Relaxed structures: F-43m InAs(100) on P63/mmc Sc2O2S(0001)

6 cells of InAs(100) on 10 of Sc2O2S(0001), with [010] along [1-100]; the film is strained by +0.4% and −3.4% in the plane and +1.9% along its normal. The learned potential PET-MAD placed the film on the substrate, for up to three pairs of terminations. DFT then relaxed up to 6 Å on each side of the interface, with the rest of the substrate held and the rest of the film rigid, and the same atoms of each slab alone.

The interface (48 As, 48 In, 60 O, 30 S and 60 Sc atoms), relaxed in r2SCAN+rVV10:
246
Lattice="0 6.1096 0 -17.6369 0 0 0 0 56" pbc="T T F"
O -14.112 2.038 7.043
O -10.585 2.038 7.043
O -7.058 2.038 7.043
O -3.53 2.038 7.043
O -0.003 2.038 7.043
O -15.876 5.092 7.043
O -12.348 5.092 7.043
O -8.821 5.092 7.043
O -5.294 5.092 7.043
O -1.766 5.092 7.043
Sc -15.877 1.018 7.62
Sc -12.35 1.018 7.62
Sc -8.823 1.018 7.62
Sc -5.295 1.018 7.62
Sc -1.768 1.018 7.62
Sc -14.114 4.072 7.62
Sc -10.586 4.072 7.62
Sc -7.059 4.072 7.62
Sc -3.532 4.072 7.62
Sc -0.004 4.072 7.62
S -15.877 3.054 9.403
S -12.35 3.054 9.403
S -8.822 3.054 9.403
S -5.295 3.054 9.403
S -1.768 3.054 9.403
S -14.114 6.109 9.403
S -10.586 6.109 9.403
S -7.059 6.109 9.403
S -3.531 6.109 9.403
S -0.004 6.109 9.403
Sc -15.877 1.016 11.191
Sc -12.349 1.016 11.191
Sc -8.822 1.016 11.191
Sc -5.295 1.016 11.191
Sc -1.767 1.016 11.191
Sc -14.113 4.071 11.191
Sc -10.586 4.071 11.191
Sc -7.058 4.071 11.191
Sc -3.531 4.071 11.191
Sc -0.003 4.071 11.191
O -14.114 2.036 11.707
O -10.586 2.036 11.707
O -7.059 2.036 11.707
O -3.532 2.036 11.707
O -0.004 2.036 11.707
O -15.877 5.091 11.707
O -12.35 5.091 11.707
O -8.823 5.091 11.707
O -5.295 5.091 11.707
O -1.768 5.091 11.707
O -15.873 1.018 13.337
O -12.346 1.018 13.337
O -8.818 1.018 13.337
O -5.291 1.018 13.337
O -1.764 1.018 13.337
O -14.11 4.073 13.337
O -10.582 4.073 13.337
O -7.055 4.073 13.337
O -3.527 4.073 13.337
O 0 4.073 13.337
Sc -14.11 2.036 13.861
Sc -10.582 2.036 13.861
Sc -7.055 2.036 13.861
Sc -3.527 2.036 13.861
Sc 0 2.036 13.861
Sc -15.873 5.091 13.861
Sc -12.346 5.091 13.861
Sc -8.818 5.091 13.861
Sc -5.291 5.091 13.861
Sc -1.764 5.091 13.861
S -14.11 0 15.653
S -10.582 0 15.653
S -7.055 0 15.653
S -3.527 0 15.653
S 0 0 15.653
S -15.873 3.055 15.653
S -12.346 3.055 15.653
S -8.818 3.055 15.653
S -5.291 3.055 15.653
S -1.764 3.055 15.653
Sc -14.11 2.036 17.446
Sc -10.582 2.036 17.446
Sc -7.055 2.036 17.446
Sc -3.527 2.036 17.446
Sc 0 2.036 17.446
Sc -15.873 5.091 17.446
Sc -12.346 5.091 17.446
Sc -8.818 5.091 17.446
Sc -5.291 5.091 17.446
Sc -1.764 5.091 17.446
O -15.873 1.018 17.97
O -12.346 1.018 17.97
O -8.818 1.018 17.97
O -5.291 1.018 17.97
O -1.764 1.018 17.97
O -14.11 4.073 17.97
O -10.582 4.073 17.97
O -7.055 4.073 17.97
O -3.527 4.073 17.97
O 0 4.073 17.97
O -14.107 2.034 19.591
O -10.576 2.036 19.601
O -7.063 2.044 19.595
O -3.529 2.035 19.591
O 0 2.036 19.587
O -15.874 5.09 19.592
O -12.337 5.088 19.599
O -8.821 5.083 19.61
O -5.297 5.097 19.595
O -1.762 5.088 19.593
Sc -15.878 1.017 20.095
Sc -12.34 1.02 20.118
Sc -8.826 1.018 20.121
Sc -5.286 1.025 20.097
Sc -1.765 1.022 20.122
Sc -14.104 4.066 20.108
Sc -10.588 4.069 20.134
Sc -7.053 4.073 20.104
Sc -3.519 4.071 20.123
Sc -0.009 4.07 20.108
S -7.073 0.047 21.889
S -0.023 0.02 21.895
S -12.329 3.031 21.918
S -1.766 3.025 21.924
S -15.883 3.054 21.872
S -5.278 3.073 21.878
S -14.101 6.095 21.872
S -10.581 6.107 21.944
S -3.5 6.088 21.898
S -8.834 3.02 21.969
Sc -15.845 1.011 23.598
Sc -5.232 1.002 23.553
Sc -17.625 4.116 23.62
Sc -7.03 4.154 23.598
Sc -12.428 0.93 23.697
Sc -14.138 4.054 23.677
Sc -1.801 0.947 23.821
Sc -8.815 0.982 23.798
Sc -3.544 4.04 23.815
Sc -10.579 4.084 23.78
O -15.887 5.153 24.125
O -14.145 2.049 24.174
O -3.55 1.972 24.236
O -12.359 5.013 24.222
O -1.746 5.001 24.221
O -8.794 5.115 24.177
O -5.324 5.157 24.167
O -17.604 2.044 24.327
O -6.913 2.168 24.334
O -10.662 1.915 24.409
In -6.191 2.275 26.525
In -11.52 2.149 26.601
In -0.01 2.222 26.603
As -13.42 0.497 26.935
As -4.301 3.939 26.914
As -1.799 0.498 26.987
As -15.916 3.994 27.026
As -9.99 4.082 27.046
As -7.809 0.431 27.07
In -14.691 2.208 28.604
In -3.036 2.257 28.584
In -11.807 5.28 28.597
In -5.935 5.313 28.558
In -0.042 5.279 28.595
In -8.864 2.254 28.721
As -16.219 0.717 30.157
As -10.376 0.706 30.195
As -4.484 0.718 30.151
As -13.264 3.764 30.171
As -7.355 3.795 30.184
As -1.534 3.76 30.152
In -11.814 2.241 31.713
In -5.935 2.241 31.713
In -0.056 2.241 31.713
In -14.753 5.295 31.713
In -8.874 5.295 31.713
In -2.995 5.295 31.713
As -13.283 0.713 33.264
As -7.405 0.713 33.264
As -1.526 0.713 33.264
As -16.223 3.768 33.264
As -10.344 3.768 33.264
As -4.465 3.768 33.264
In -14.753 2.241 34.816
In -8.874 2.241 34.816
In -2.995 2.241 34.816
In -11.814 5.295 34.816
In -5.935 5.295 34.816
In -0.056 5.295 34.816
As -16.223 0.713 36.367
As -10.344 0.713 36.367
As -4.465 0.713 36.367
As -13.283 3.768 36.367
As -7.405 3.768 36.367
As -1.526 3.768 36.367
In -11.814 2.241 37.918
In -5.935 2.241 37.918
In -0.056 2.241 37.918
In -14.753 5.295 37.918
In -8.874 5.295 37.918
In -2.995 5.295 37.918
As -13.283 0.713 39.469
As -7.405 0.713 39.469
As -1.526 0.713 39.469
As -16.223 3.768 39.469
As -10.344 3.768 39.469
As -4.465 3.768 39.469
In -14.753 2.241 41.02
In -8.874 2.241 41.02
In -2.995 2.241 41.02
In -11.814 5.295 41.02
In -5.935 5.295 41.02
In -0.056 5.295 41.02
As -16.223 0.713 42.572
As -10.344 0.713 42.572
As -4.465 0.713 42.572
As -13.283 3.768 42.572
As -7.405 3.768 42.572
As -1.526 3.768 42.572
In -11.814 2.241 44.123
In -5.935 2.241 44.123
In -0.056 2.241 44.123
In -14.753 5.295 44.123
In -8.874 5.295 44.123
In -2.995 5.295 44.123
As -13.294 0.713 45.663
As -7.415 0.713 45.663
As -1.536 0.713 45.663
As -16.209 3.766 45.663
As -10.33 3.766 45.663
As -4.451 3.766 45.663
In -14.753 2.236 47.248
In -8.874 2.236 47.248
In -2.995 2.236 47.248
In -11.814 5.292 47.212
In -5.935 5.292 47.212
In -0.056 5.292 47.212
As -16.497 0.961 48.857
As -10.617 0.961 48.857
As -4.739 0.961 48.857
As -13.007 3.514 48.859
As -7.128 3.514 48.859
As -1.249 3.514 48.859
In -14.758 5.285 49.002
In -8.879 5.285 49.002
In -3 5.285 49.002

The strained slab of F-43m InAs(100) alone (48 As and 48 In atoms), relaxed in r2SCAN+rVV10:
96
Lattice="0 6.1096 0 -17.6369 0 0 0 0 35.84" pbc="T T F"
In -11.813 2.222 6.749
In -5.935 2.223 6.749
In -0.056 2.223 6.749
As -13.549 0.454 6.97
As -7.67 0.454 6.97
As -1.791 0.454 6.97
As -15.957 3.991 6.969
As -10.078 3.991 6.97
As -4.199 3.991 6.97
In -14.754 2.222 8.63
In -8.875 2.222 8.63
In -2.996 2.222 8.63
In -11.814 5.277 8.594
In -5.935 5.277 8.594
In -0.056 5.277 8.594
As -16.234 0.691 10.175
As -10.355 0.691 10.175
As -4.476 0.691 10.175
As -13.271 3.75 10.174
As -7.392 3.75 10.175
As -1.513 3.75 10.174
In -11.813 2.22 11.717
In -5.934 2.22 11.717
In -0.055 2.22 11.717
In -14.752 5.274 11.717
In -8.873 5.274 11.717
In -2.994 5.274 11.717
As -13.282 0.692 13.268
As -7.404 0.692 13.268
As -1.524 0.692 13.268
As -16.222 3.747 13.268
As -10.343 3.747 13.268
As -4.464 3.747 13.268
In -14.752 2.22 14.82
In -8.873 2.22 14.82
In -2.994 2.22 14.82
In -11.813 5.274 14.82
In -5.934 5.274 14.82
In -0.055 5.274 14.82
As -16.222 0.692 16.371
As -10.343 0.692 16.371
As -4.464 0.692 16.371
As -13.282 3.747 16.371
As -7.404 3.747 16.371
As -1.524 3.747 16.371
In -11.813 2.22 17.922
In -5.934 2.22 17.922
In -0.055 2.22 17.922
In -14.752 5.274 17.922
In -8.873 5.274 17.922
In -2.994 5.274 17.922
As -13.282 0.692 19.473
As -7.404 0.692 19.473
As -1.524 0.692 19.473
As -16.222 3.747 19.473
As -10.343 3.747 19.473
As -4.464 3.747 19.473
In -14.752 2.22 21.025
In -8.873 2.22 21.025
In -2.994 2.22 21.025
In -11.813 5.274 21.025
In -5.934 5.274 21.025
In -0.055 5.274 21.025
As -16.222 0.692 22.576
As -10.343 0.692 22.576
As -4.464 0.692 22.576
As -13.282 3.747 22.576
As -7.404 3.747 22.576
As -1.524 3.747 22.576
In -11.813 2.22 24.127
In -5.934 2.22 24.127
In -0.055 2.22 24.127
In -14.752 5.274 24.127
In -8.873 5.274 24.127
In -2.994 5.274 24.127
As -13.293 0.692 25.668
As -7.414 0.692 25.668
As -1.535 0.692 25.668
As -16.208 3.745 25.667
As -10.329 3.745 25.667
As -4.45 3.745 25.667
In -11.813 5.272 27.216
In -5.934 5.272 27.216
In -0.055 5.272 27.216
In -14.752 2.216 27.252
In -8.873 2.216 27.252
In -2.994 2.216 27.252
As -16.495 0.94 28.861
As -10.617 0.94 28.861
As -4.738 0.94 28.861
As -13.006 3.493 28.863
As -7.127 3.493 28.863
As -1.248 3.493 28.863
In -14.757 5.264 29.006
In -8.878 5.264 29.006
In -2.999 5.264 29.006

The interface (48 As, 48 In, 60 O, 30 S and 60 Sc atoms), relaxed in r2SCAN+rVV10:
246
Lattice="0 6.1096 0 -17.6369 0 0 0 0 57.6" pbc="T T F"
O -14.112 2.038 6.82
O -10.585 2.038 6.82
O -7.058 2.038 6.82
O -3.53 2.038 6.82
O -0.003 2.038 6.82
O -15.876 5.092 6.82
O -12.348 5.092 6.82
O -8.821 5.092 6.82
O -5.294 5.092 6.82
O -1.766 5.092 6.82
Sc -15.877 1.018 7.397
Sc -12.35 1.018 7.397
Sc -8.823 1.018 7.397
Sc -5.295 1.018 7.397
Sc -1.768 1.018 7.397
Sc -14.114 4.072 7.397
Sc -10.586 4.072 7.397
Sc -7.059 4.072 7.397
Sc -3.532 4.072 7.397
Sc -0.004 4.072 7.397
S -15.877 3.054 9.18
S -12.35 3.054 9.18
S -8.822 3.054 9.18
S -5.295 3.054 9.18
S -1.768 3.054 9.18
S -14.114 6.109 9.18
S -10.586 6.109 9.18
S -7.059 6.109 9.18
S -3.531 6.109 9.18
S -0.004 6.109 9.18
Sc -15.877 1.016 10.969
Sc -12.349 1.016 10.969
Sc -8.822 1.016 10.969
Sc -5.295 1.016 10.969
Sc -1.767 1.016 10.969
Sc -14.113 4.071 10.969
Sc -10.586 4.071 10.969
Sc -7.058 4.071 10.969
Sc -3.531 4.071 10.969
Sc -0.003 4.071 10.969
O -14.114 2.036 11.484
O -10.586 2.036 11.484
O -7.059 2.036 11.484
O -3.532 2.036 11.484
O -0.004 2.036 11.484
O -15.877 5.091 11.484
O -12.35 5.091 11.484
O -8.823 5.091 11.484
O -5.295 5.091 11.484
O -1.768 5.091 11.484
O -15.873 1.018 13.115
O -12.346 1.018 13.115
O -8.818 1.018 13.115
O -5.291 1.018 13.115
O -1.764 1.018 13.115
O -14.11 4.073 13.115
O -10.582 4.073 13.115
O -7.055 4.073 13.115
O -3.527 4.073 13.115
O 0 4.073 13.115
Sc -14.11 2.036 13.638
Sc -10.582 2.036 13.638
Sc -7.055 2.036 13.638
Sc -3.527 2.036 13.638
Sc 0 2.036 13.638
Sc -15.873 5.091 13.638
Sc -12.346 5.091 13.638
Sc -8.818 5.091 13.638
Sc -5.291 5.091 13.638
Sc -1.764 5.091 13.638
S -14.11 0 15.431
S -10.582 0 15.431
S -7.055 0 15.431
S -3.527 0 15.431
S 0 0 15.431
S -15.873 3.055 15.431
S -12.346 3.055 15.431
S -8.818 3.055 15.431
S -5.291 3.055 15.431
S -1.764 3.055 15.431
Sc -14.11 2.036 17.223
Sc -10.582 2.036 17.223
Sc -7.055 2.036 17.223
Sc -3.527 2.036 17.223
Sc 0 2.036 17.223
Sc -15.873 5.091 17.223
Sc -12.346 5.091 17.223
Sc -8.818 5.091 17.223
Sc -5.291 5.091 17.223
Sc -1.764 5.091 17.223
O -15.873 1.018 17.747
O -12.346 1.018 17.747
O -8.818 1.018 17.747
O -5.291 1.018 17.747
O -1.764 1.018 17.747
O -14.11 4.073 17.747
O -10.582 4.073 17.747
O -7.055 4.073 17.747
O -3.527 4.073 17.747
O 0 4.073 17.747
O -17.634 2.036 19.378
O -14.099 2.037 19.369
O -10.575 2.035 19.373
O -7.06 2.036 19.376
O -3.542 2.041 19.367
O -15.879 5.099 19.381
O -12.34 5.083 19.364
O -8.817 5.083 19.366
O -5.297 5.086 19.365
O -1.756 5.102 19.377
Sc -15.866 1.028 19.914
Sc -12.351 1.007 19.881
Sc -8.819 1.005 19.884
Sc -5.291 1.01 19.881
Sc -1.766 1.03 19.901
Sc -17.632 4.072 19.914
Sc -14.124 4.076 19.895
Sc -10.586 4.073 19.874
Sc -7.053 4.076 19.88
Sc -3.513 4.08 19.881
S -3.554 0.018 21.664
S 0.001 0.033 21.738
S -8.814 3.044 21.699
S -15.859 3.05 21.681
S -12.321 3.064 21.681
S -5.324 3.082 21.692
S -1.777 3.06 21.651
S -14.084 6.105 21.678
S -10.572 6.09 21.668
S -7.056 6.089 21.686
Sc -12.352 1.098 23.39
Sc -5.272 1.118 23.401
Sc -14.131 3.998 23.449
Sc -3.476 4.037 23.378
Sc -8.816 0.984 23.45
Sc -10.498 4.03 23.454
Sc -7.121 4.017 23.519
Sc -15.911 1.021 23.606
Sc -1.722 1.036 23.55
Sc -0.014 4.223 23.587
O -10.585 1.997 23.999
O -7.06 1.974 24.028
O -3.548 2.038 24.028
O -0.061 2.268 23.983
O -15.701 5.011 23.984
O -12.261 5.139 24.041
O -8.819 5.094 24.042
O -1.94 5.066 23.963
O -14.086 1.978 24.052
O -5.287 5.186 24.086
As -17.401 0.246 25.778
As -12.22 4.51 25.879
As -5.788 4.693 25.882
In -9.513 3.338 26.713
In -3.647 3.532 27.145
In -1.682 1.376 27.197
In -12.663 0.539 27.423
In -6.897 0.64 27.377
In -16.607 4.505 27.362
As -8.841 5.446 28.545
As -11.532 2.584 28.557
As -5.7 2.576 28.652
As -14.606 5.528 28.746
As -2.841 5.593 28.665
As -17.566 2.566 28.788
In -10.131 0.979 30.199
In -4.306 0.981 30.244
In -13.074 3.97 30.235
In -7.281 4.091 30.204
In -16.034 1.013 30.266
In -1.393 4.131 30.282
As -14.575 2.522 31.79
As -8.696 2.522 31.79
As -2.817 2.522 31.79
As -17.515 5.576 31.79
As -11.636 5.576 31.79
As -5.757 5.576 31.79
In -13.105 0.994 33.341
In -7.226 0.994 33.341
In -1.347 0.994 33.341
In -16.045 4.049 33.341
In -10.166 4.049 33.341
In -4.287 4.049 33.341
As -17.515 2.522 34.892
As -11.636 2.522 34.892
As -5.757 2.522 34.892
As -14.575 5.576 34.892
As -8.696 5.576 34.892
As -2.817 5.576 34.892
In -16.045 0.994 36.443
In -10.166 0.994 36.443
In -4.287 0.994 36.443
In -13.105 4.049 36.443
In -7.226 4.049 36.443
In -1.347 4.049 36.443
As -14.575 2.522 37.994
As -8.696 2.522 37.994
As -2.817 2.522 37.994
As -17.515 5.576 37.994
As -11.636 5.576 37.994
As -5.757 5.576 37.994
In -13.105 0.994 39.546
In -7.226 0.994 39.546
In -1.347 0.994 39.546
In -16.045 4.049 39.546
In -10.166 4.049 39.546
In -4.287 4.049 39.546
As -17.515 2.522 41.097
As -11.636 2.522 41.097
As -5.757 2.522 41.097
As -14.575 5.576 41.097
As -8.696 5.576 41.097
As -2.817 5.576 41.097
In -16.045 0.994 42.648
In -10.166 0.994 42.648
In -4.287 0.994 42.648
In -13.105 4.049 42.648
In -7.226 4.049 42.648
In -1.347 4.049 42.648
As -14.575 2.522 44.199
As -8.696 2.522 44.199
As -2.817 2.522 44.199
As -17.515 5.576 44.199
As -11.636 5.576 44.199
As -5.757 5.576 44.199
In -13.097 0.969 45.741
In -7.218 0.969 45.741
In -1.339 0.969 45.741
In -16.055 4.071 45.743
In -10.176 4.071 45.743
In -4.297 4.071 45.743
As -17.515 2.519 47.296
As -11.636 2.519 47.296
As -5.756 2.519 47.296
As -14.58 5.58 47.338
As -8.701 5.58 47.338
As -2.822 5.58 47.338
In -15.71 1.343 48.806
In -9.832 1.343 48.806
In -3.953 1.343 48.806
In -13.452 3.695 48.792
In -7.573 3.695 48.792
In -1.694 3.695 48.792
As -14.581 2.53 50.735
As -8.702 2.53 50.735
As -2.823 2.53 50.735

The strained slab of F-43m InAs(100) alone (48 As and 48 In atoms), relaxed in r2SCAN+rVV10:
96
Lattice="0 6.1096 0 -17.6369 0 0 0 0 40.32" pbc="T T F"
As -11.558 5.635 7.433
As -0.787 5.438 7.685
As -5.521 3.918 8.59
In -2.788 3.854 8.752
In -12.762 0.646 9.344
In -1.702 1.265 9.309
In -10.533 4.364 9.354
In -16.791 4.603 9.497
In -6.385 0.097 9.713
As -5.753 2.541 10.648
As -14.683 5.633 10.767
As -17.523 2.51 10.871
As -11.667 2.525 10.851
As -8.678 5.534 10.855
As -2.837 5.576 10.912
In -10.127 1.024 12.405
In -4.217 1.033 12.409
In -16.041 1.055 12.428
In -7.228 3.999 12.403
In -13.174 4.099 12.378
In -1.336 4.091 12.423
As -14.572 2.555 13.96
As -8.693 2.555 13.96
As -2.814 2.555 13.96
As -17.512 5.61 13.96
As -11.633 5.61 13.96
As -5.754 5.61 13.96
In -13.103 1.027 15.512
In -7.224 1.027 15.512
In -1.345 1.027 15.512
In -16.042 4.082 15.512
In -10.163 4.082 15.512
In -4.284 4.082 15.512
As -17.512 2.555 17.063
As -11.633 2.555 17.063
As -5.754 2.555 17.063
As -14.572 5.61 17.063
As -8.693 5.61 17.063
As -2.814 5.61 17.063
In -16.042 1.027 18.614
In -10.163 1.027 18.614
In -4.284 1.027 18.614
In -13.103 4.082 18.614
In -7.224 4.082 18.614
In -1.345 4.082 18.614
As -14.572 2.555 20.166
As -8.693 2.555 20.166
As -2.814 2.555 20.166
As -17.512 5.61 20.166
As -11.633 5.61 20.166
As -5.754 5.61 20.166
In -13.103 1.027 21.717
In -7.224 1.027 21.717
In -1.345 1.027 21.717
In -16.042 4.082 21.717
In -10.163 4.082 21.717
In -4.284 4.082 21.717
As -17.512 2.555 23.268
As -11.633 2.555 23.268
As -5.754 2.555 23.268
As -14.572 5.61 23.268
As -8.693 5.61 23.268
As -2.814 5.61 23.268
In -16.042 1.027 24.819
In -10.163 1.027 24.819
In -4.284 1.027 24.819
In -13.103 4.082 24.819
In -7.224 4.082 24.819
In -1.345 4.082 24.819
As -14.572 2.555 26.37
As -8.693 2.555 26.37
As -2.814 2.555 26.37
As -17.512 5.61 26.37
As -11.633 5.61 26.37
As -5.754 5.61 26.37
In -13.094 1.002 27.912
In -7.215 1.002 27.912
In -1.336 1.002 27.912
In -16.052 4.104 27.914
In -10.173 4.104 27.914
In -4.294 4.104 27.914
As -17.512 2.552 29.467
As -11.633 2.552 29.467
As -5.754 2.552 29.467
As -14.577 5.614 29.509
As -8.698 5.614 29.509
As -2.82 5.614 29.509
In -15.708 1.376 30.977
In -9.829 1.376 30.977
In -3.95 1.376 30.977
In -13.45 3.728 30.963
In -7.571 3.728 30.963
In -1.692 3.728 30.963
As -14.578 2.563 32.906
As -8.699 2.563 32.906
As -2.82 2.563 32.906
